Relaxed surfaces of TlMg6Zn7Te7Se7 (R3)

Miller indices refer to the conventional cell with roughly a = 11.4 Å, c = 41.7 Å. A slab's termination, or an adsorbate's site, needn't be the most stable one. Unless it was free, the lattice is the bulk crystal's, which may come from another functional.

A (10-11) slab (24 Mg, 28 Se, 28 Te, 4 Tl and 28 Zn atoms), relaxed in r2SCAN with the first 62 atoms held:
112
Lattice="11.4387 0 0 -5.7194 14.324 0 0 0 33.4778" pbc="T T F"
Te 9.018 2.725 11.532
Mg -3.32 12.738 11.63
Se 5.719 13.604 11.8
Zn -0.784 8.991 11.874
Mg 1.624 5.733 12.148
Te -3.254 9.956 12.176
Zn 4.047 1.912 12.524
Se -0.798 6.586 12.52
Te 1.673 3.023 12.793
Mg 0.921 13.033 13.005
Se -1.52 13.86 13.123
Zn 3.288 9.356 13.297
Tl 5.719 5.866 13.633
Te 0.821 10.261 13.575
Se 3.213 6.918 13.89
Zn 8.28 2.267 14.02
Mg 4.835 13.343 14.185
Te 5.719 3.102 14.288
Zn 7.348 9.676 14.649
Se 2.453 14.233 14.696
Te 4.898 10.613 14.947
Mg -1.586 6.298 14.975
Zn 0.856 2.556 15.271
Se 7.399 7.248 15.283
Se 0.956 0.155 15.456
Mg -2.419 13.631 15.529
Te 9.839 3.575 15.676
Zn 0 9.914 16.067
Te -2.441 10.908 16.306
Mg 2.436 6.637 16.407
Se 0 7.504 16.638
Zn 4.831 2.935 16.839
Te 2.395 3.892 17.017
Mg 1.497 13.999 17.082
Se 4.786 0.516 17.258
Zn 4.11 10.319 17.48
Te 1.62 11.236 17.69
Mg 6.489 7.061 17.753
Se 4.053 7.886 18.006
Zn 8.871 3.24 18.157
Tl 0 0.568 18.282
Te 6.467 4.34 18.353
Se 8.497 0.948 18.802
Zn -3.326 10.632 18.802
Te 5.719 11.662 19.047
Mg -0.85 7.27 19.08
Se -3.255 8.204 19.351
Zn 1.712 3.581 19.599
Te -0.795 4.531 19.713
Mg 4.204 0.345 19.78
Zn 0.802 10.989 20.191
Se 1.986 1.33 20.414
Te -1.645 11.912 20.431
Mg 3.326 7.709 20.491
Se 0.826 8.531 20.698
Zn 5.719 3.946 20.875
Te 3.299 5.008 21.172
Mg 8.119 0.698 21.27
Se 5.719 1.564 21.439
Zn 4.935 11.274 21.514
Mg 7.344 8.016 21.787
Te 2.466 12.24 21.815
Te 7.954 1.578 7.278
Zn 10.145 0.452 7.701
Se 4.759 12.445 7.728
Tl 0.858 12.848 7.677
Te 7.288 8.944 7.859
Mg -4.336 11.664 8.19
Se -1.782 5.639 8.36
Zn -1.818 8.015 8.473
Te 0.71 1.987 8.616
Mg 0.457 4.719 8.743
Zn 2.978 0.901 9.123
Se -2.392 12.913 9.177
Te -0.017 9.601 9.375
Se 2.453 6.009 9.664
Zn 2.19 8.438 9.746
Zn 7.584 1.28 9.826
Te 4.967 2.277 10.038
Mg 4.768 4.979 9.955
Mg 4.048 12.436 10.2
Zn 6.638 8.743 10.396
Se 1.698 13.29 10.564
Mg 9.03 5.425 10.835
Te 4.162 9.666 10.808
Se 6.603 6.319 10.962
Zn -0.015 1.682 11.271
Se 4.952 8.888 22.092
Zn -1.564 4.289 22.264
Te 7.413 5.271 22.43
Mg 0.96 1.097 22.763
Se 9.889 1.844 22.75
Zn -2.231 11.567 22.857
Te -4.866 12.578 23.177
Tl 0.262 8.072 23.412
Se -2.385 9.132 23.388
Zn 2.537 4.538 23.768
Mg 4.735 1.219 23.965
Te -0.019 5.367 24.084
Se 2.441 2.206 24.422
Zn 1.5 11.859 24.367
Zn 6.056 4.541 24.569
Mg 4.254 8.591 24.623
Mg 8.535 1.286 24.831
Te -1.021 12.713 24.809
Se 1.798 9.509 24.972
Mg -3.505 10.647 25.114
Zn 5.052 11.969 25.308
Te 4.088 5.92 25.391
Se 6.428 2.402 25.497
Te 3.013 13.209 26.105
Se 5.835 9.94 26.241

A (10-11) slab (24 Mg, 28 Se, 28 Te, 4 Tl and 28 Zn atoms), relaxed in r2SCAN with the first 62 atoms held:
112
Lattice="11.4387 0 0 -5.7194 14.324 0 0 0 33.6796" pbc="T T F"
Te 0.821 10.261 11.613
Tl 5.719 5.866 11.671
Se 3.213 6.918 11.928
Zn 8.28 2.267 12.058
Mg 4.835 13.343 12.223
Te 5.719 3.102 12.326
Zn 7.348 9.676 12.686
Se 2.453 14.233 12.734
Mg -1.586 6.298 13.012
Te 4.898 10.613 12.985
Zn 0.856 2.556 13.309
Se 7.399 7.248 13.321
Se 0.956 0.155 13.494
Mg -2.419 13.631 13.566
Te 9.839 3.575 13.714
Zn 0 9.914 14.105
Te -2.441 10.908 14.344
Mg 2.436 6.637 14.445
Se 0 7.504 14.676
Zn 4.831 2.935 14.877
Te 2.395 3.892 15.055
Mg 1.497 13.999 15.119
Se 4.786 0.516 15.296
Zn 4.11 10.319 15.517
Te 1.62 11.236 15.728
Mg 6.489 7.061 15.791
Se 4.053 7.886 16.044
Zn 8.871 3.24 16.195
Tl 0 0.568 16.319
Te 6.467 4.34 16.391
Se 8.497 0.948 16.84
Zn -3.326 10.632 16.839
Mg -0.85 7.27 17.118
Te 5.719 11.662 17.085
Se -3.255 8.204 17.388
Zn 1.712 3.581 17.637
Mg 4.204 0.345 17.818
Te -0.795 4.531 17.751
Zn 0.802 10.989 18.229
Se 1.986 1.33 18.452
Mg 3.326 7.709 18.529
Te -1.645 11.912 18.468
Se 0.826 8.531 18.736
Zn 5.719 3.946 18.913
Te 3.299 5.008 19.21
Mg 8.119 0.698 19.307
Se 5.719 1.564 19.477
Zn 4.935 11.274 19.551
Mg 7.344 8.016 19.825
Te 2.466 12.24 19.853
Zn -1.673 4.196 20.201
Se 4.921 8.87 20.197
Te 7.392 5.307 20.47
Mg 0.921 0.993 20.682
Se 9.919 1.82 20.8
Zn -2.431 11.64 20.974
Tl 0 8.15 21.31
Te -4.898 12.545 21.252
Se -2.506 9.201 21.568
Zn 2.561 4.55 21.697
Mg 4.835 1.303 21.862
Te 0 5.385 21.965
Te -0.043 9.286 7.294
Se 7.103 6.612 7.61
Zn 2.092 8.108 7.783
Se 2.694 5.844 7.92
Te 4.918 2.537 8.053
Se 1.472 13.264 8.527
Zn 7.06 1.292 8.566
Mg 5.105 5.32 8.57
Mg 3.719 12.284 8.742
Zn 6.522 8.536 8.85
Te 4.13 9.579 8.809
Mg 8.767 5.649 9.203
Te 8.986 2.809 9.487
Zn -0.623 9.023 9.749
Se 5.651 13.649 9.694
Zn -0.149 1.743 9.845
Mg 1.637 5.796 10.21
Te -3.193 9.932 10.18
Mg -3.492 12.647 10.208
Zn 4.183 2 10.492
Se -0.81 6.627 10.574
Te 1.748 3.061 10.861
Mg 0.871 13 11.011
Se -1.555 13.913 11.135
Zn 3.275 9.292 11.393
Se 2.487 2.195 22.313
Zn 1.752 12.005 22.401
Te -0.756 12.896 22.552
Mg 4.222 8.661 22.693
Se 1.726 9.534 22.88
Zn 6.66 4.8 22.962
Mg 9.107 1.562 23.297
Se 6.638 2.403 23.349
Te 4.176 5.899 23.265
Zn 5.692 12.12 23.848
Mg -3.395 8.853 24.135
Te 3.289 13.182 24.077
Se 5.701 9.762 24.362
Zn -0.884 5.076 24.66
Te 8.103 6.064 24.734
Zn -2.071 12.126 24.675
Mg 1.68 1.935 24.805
Se -0.762 2.71 24.936
Mg 0.399 8.877 24.974
Zn 2.778 5.231 25.374
Te -4.086 13.494 25.375
Se -1.695 10.022 25.657
Tl 6.194 3.44 26.121
Te 0.717 6.486 26.214
Se 3.253 3.197 26.417

A (10-14) slab (24 Mg, 28 Se, 28 Te, 4 Tl and 28 Zn atoms), relaxed in r2SCAN with the first 56 atoms held:
112
Lattice="11.4387 0 0 0 19.2024 0 0 0 30.0425" pbc="T T F"
Mg 0.769 18.162 11.425
Mg 0.921 8.556 11.511
Zn 6.575 13.021 11.54
Zn 6.522 3.581 11.562
Se 2.465 0.751 12.233
Te 8.185 5.478 12.338
Mg 4.835 9.416 12.376
Se 2.453 10.443 12.372
Te 8.114 15.052 12.379
Mg 4.869 19.01 12.468
Zn 10.654 4.492 12.562
Zn 10.551 14.135 12.706
Se 6.676 11.037 12.905
Se 6.546 1.709 13.235
Te 0.748 16.11 13.31
Te 0.821 6.445 13.396
Mg 9.02 10.339 13.394
Mg 9.045 0.895 13.468
Zn 3.288 5.522 13.609
Zn 3.152 15.06 13.693
Se 10.641 2.736 14.328
Se 10.505 12.253 14.283
Mg 1.624 1.811 14.435
Te 4.898 7.438 14.406
Te 4.924 16.958 14.391
Zn 7.348 6.478 14.618
Mg 1.497 11.437 14.552
Zn 7.431 16.08 14.768
Tl 5.719 12.812 15.142
Se 3.213 3.711 15.347
Te 8.997 8.375 15.433
Se 2.778 13.402 15.401
Te 9.018 18.103 15.412
Tl 5.719 2.673 15.652
Zn 0 7.396 15.725
Zn 0 17.036 15.689
Se 7.399 4.696 16.386
Te 1.673 18.994 16.353
Te 1.62 9.353 16.465
Mg 9.923 13.371 16.55
Mg 9.853 3.719 16.596
Se 7.705 14.541 16.603
Zn 4.11 8.454 16.744
Zn 4.047 17.898 16.677
Se 0 5.598 17.429
Te 5.719 10.403 17.425
Se 0 15.259 17.373
Te 5.719 0.61 17.606
Mg 2.436 4.732 17.664
Zn 8.113 9.389 17.73
Mg 2.4 14.424 17.661
Zn 8.28 18.956 17.794
Se 4.053 6.614 18.42
Se 4.199 16.144 18.389
Te 9.794 11.314 18.496
Te 9.839 1.716 18.57
Te 10.64 0.741 7.205
Te 10.859 10.621 7.219
Te 3.235 1.804 8.107
Te 3.261 11.482 8.224
Zn 1.403 19.17 8.182
Zn 1.48 9.59 8.254
Zn 5.464 1.066 9.084
Zn 5.541 10.695 9.087
Te 7.424 12.408 9.112
Te 7.359 2.757 9.226
Se 1.536 7.465 9.279
Se 1.513 17.052 9.254
Zn 9.821 1.726 9.44
Zn 9.876 11.352 9.488
Mg 3.816 6.765 9.857
Mg 3.765 16.39 10.004
Se 5.717 8.433 10.077
Te 11.395 3.709 10.204
Se 5.711 18.065 10.194
Te 11.38 13.374 10.31
Zn 2.277 2.555 10.458
Zn 2.265 12.218 10.576
Mg 8.042 7.839 10.924
Mg 8.049 17.357 10.921
Se 9.937 9.432 11.185
Te 4.041 4.458 11.332
Se 9.797 19.102 11.252
Te 4.082 14.05 11.423
Zn 0.958 0.787 18.741
Mg 6.474 5.656 18.66
Zn 0.891 10.451 18.808
Mg 6.632 15.219 18.777
Mg 10.658 7.276 19.168
Mg 10.665 16.784 19.212
Se 8.152 7.515 19.412
Se 8.195 17.197 19.55
Te 2.368 2.77 19.673
Te 2.377 12.412 19.669
Zn 4.855 11.416 19.842
Zn 4.811 1.852 20.021
Mg 3.353 8.262 20.188
Mg 3.416 17.724 20.184
Se 0.94 18.129 20.427
Se 0.875 8.567 20.496
Te 6.41 3.82 20.717
Zn 8.468 11.917 20.712
Zn 8.489 2.36 20.766
Te 6.398 13.39 20.787
Mg 7.3 9.056 21.304
Mg 7.36 18.712 21.445
Se 4.878 9.606 21.567
Se 4.892 19.145 21.578
Tl 0.56 1.183 22.49
Se 8.973 10.462 22.485
Tl 0.509 10.849 22.493
Se 8.996 0.981 22.592

A (10-14) slab (24 Mg, 28 Se, 28 Te, 4 Tl and 28 Zn atoms), relaxed in r2SCAN with the first 56 atoms held:
112
Lattice="11.4387 0 0 0 19.2024 0 0 0 30.0425" pbc="T T F"
Mg 0.769 18.162 11.425
Mg 0.921 8.556 11.511
Zn 6.575 13.021 11.54
Zn 6.522 3.581 11.562
Se 2.465 0.751 12.233
Te 8.185 5.478 12.338
Mg 4.835 9.416 12.376
Se 2.453 10.443 12.372
Te 8.114 15.052 12.379
Mg 4.869 19.01 12.468
Zn 10.654 4.492 12.562
Zn 10.551 14.135 12.706
Se 6.676 11.037 12.905
Se 6.546 1.709 13.235
Te 0.748 16.11 13.31
Te 0.821 6.445 13.396
Mg 9.02 10.339 13.394
Mg 9.045 0.895 13.468
Zn 3.288 5.522 13.609
Zn 3.152 15.06 13.693
Se 10.641 2.736 14.328
Se 10.505 12.253 14.283
Mg 1.624 1.811 14.435
Te 4.898 7.438 14.406
Te 4.924 16.958 14.391
Zn 7.348 6.478 14.618
Mg 1.497 11.437 14.552
Zn 7.431 16.08 14.768
Tl 5.719 12.812 15.142
Se 3.213 3.711 15.347
Te 8.997 8.375 15.433
Se 2.778 13.402 15.401
Te 9.018 18.103 15.412
Tl 5.719 2.673 15.652
Zn 0 7.396 15.725
Zn 0 17.036 15.689
Se 7.399 4.696 16.386
Te 1.673 18.994 16.353
Te 1.62 9.353 16.465
Mg 9.923 13.371 16.55
Mg 9.853 3.719 16.596
Se 7.705 14.541 16.603
Zn 4.11 8.454 16.744
Zn 4.047 17.898 16.677
Se 0 5.598 17.429
Te 5.719 10.403 17.425
Se 0 15.259 17.373
Te 5.719 0.61 17.606
Mg 2.436 4.732 17.664
Zn 8.113 9.389 17.73
Mg 2.4 14.424 17.661
Zn 8.28 18.956 17.794
Se 4.053 6.614 18.42
Se 4.199 16.144 18.389
Te 9.794 11.314 18.496
Te 9.839 1.716 18.57
Te 10.609 0.693 7.223
Te 10.774 10.527 7.226
Te 3.23 1.805 8.108
Zn 1.458 9.61 8.248
Te 3.249 11.48 8.223
Zn 1.4 19.176 8.184
Zn 5.46 1.066 9.081
Zn 5.527 10.703 9.075
Te 7.415 12.41 9.116
Te 7.356 2.754 9.226
Se 1.533 7.475 9.277
Se 1.511 17.053 9.254
Zn 9.811 1.723 9.451
Zn 9.85 11.353 9.496
Mg 3.812 6.776 9.857
Mg 3.764 16.385 10.002
Se 5.717 8.44 10.079
Te 11.393 3.702 10.205
Se 5.707 18.064 10.193
Te 11.375 13.36 10.307
Zn 2.277 2.56 10.462
Zn 2.261 12.221 10.577
Mg 8.043 7.833 10.912
Mg 8.043 17.356 10.919
Se 9.932 9.428 11.195
Te 4.043 4.464 11.331
Se 9.795 19.096 11.257
Te 4.084 14.05 11.428
Zn 0.959 0.788 18.74
Mg 6.473 5.653 18.66
Zn 0.892 10.45 18.806
Mg 6.628 15.218 18.78
Mg 10.656 7.275 19.166
Mg 10.667 16.785 19.211
Se 8.149 7.515 19.412
Se 8.196 17.193 19.547
Te 2.369 2.77 19.673
Te 2.374 12.412 19.669
Zn 4.853 11.418 19.841
Zn 4.813 1.852 20.019
Mg 3.349 8.258 20.189
Mg 3.416 17.724 20.184
Se 0.94 18.13 20.427
Se 0.872 8.567 20.495
Te 6.409 3.82 20.719
Zn 8.469 11.917 20.712
Zn 8.488 2.359 20.765
Te 6.397 13.388 20.788
Mg 7.298 9.053 21.306
Mg 7.36 18.709 21.441
Se 4.876 9.606 21.563
Se 4.893 19.145 21.578
Tl 0.559 1.186 22.488
Se 8.97 10.462 22.487
Tl 0.505 10.853 22.486
Se 8.995 0.977 22.589

A (0001) slab (12 Mg, 14 Se, 14 Te, 2 Tl and 14 Zn atoms), relaxed in r2SCAN with the first 14 atoms held:
56
Lattice="11.4387 0 0 -5.7194 9.9062 0 0 0 28.2279" pbc="T T F"
Mg 2.4 0.365 14.238
Mg 9.923 1.896 14.238
Mg 1.497 4.676 14.208
Mg -2.419 6.272 14.208
Mg 4.835 7.646 14.238
Mg 0.921 8.865 14.208
Tl 5.719 3.302 14.8
Se 0 0 15.042
Se -0.933 4.31 14.986
Se 2.453 6.943 14.986
Se -1.52 8.56 14.986
Se 7.705 1.052 15.05
Se 2.778 2.708 15.05
Se 6.676 6.147 15.05
Se 4.85 0.941 7.905
Se 0.811 2.248 7.856
Se 8.199 3.73 7.905
Se 4.109 5.236 7.905
Se 0 6.604 7.879
Se -4.178 8.08 7.856
Se 3.367 9.485 7.856
Mg 7.35 1.32 8.142
Mg 3.187 2.88 8.142
Mg -0.723 4.17 8.091
Mg 6.62 5.706 8.142
Mg 2.469 7.195 8.091
Mg -1.746 8.447 8.091
Zn 0.788 2.259 10.314
Zn -4.157 8.094 10.314
Zn 3.369 9.459 10.314
Zn 4.897 0.947 10.508
Zn 8.171 3.767 10.508
Zn 4.091 5.192 10.508
Zn 0 6.604 10.483
Te 2.444 0.46 11.329
Te 9.818 1.887 11.329
Te 5.719 3.302 11.334
Te 1.611 4.67 11.277
Te -2.48 6.176 11.277
Te 4.896 7.56 11.329
Te 0.87 8.966 11.277
Zn -0.897 4.133 17.516
Zn 2.588 7.063 17.516
Zn -1.692 8.616 17.516
Zn 0 0 17.627
Zn 7.418 1.332 17.557
Zn 3.164 2.816 17.557
Zn 6.576 5.758 17.557
Te 0 6.604 18.178
Te 4.918 1.001 18.419
Te 8.113 3.759 18.419
Te 4.127 5.146 18.419
Te 0.747 2.373 18.559
Te -4.038 8.073 18.559
Te 3.291 9.367 18.559
Tl 0 6.604 21.189
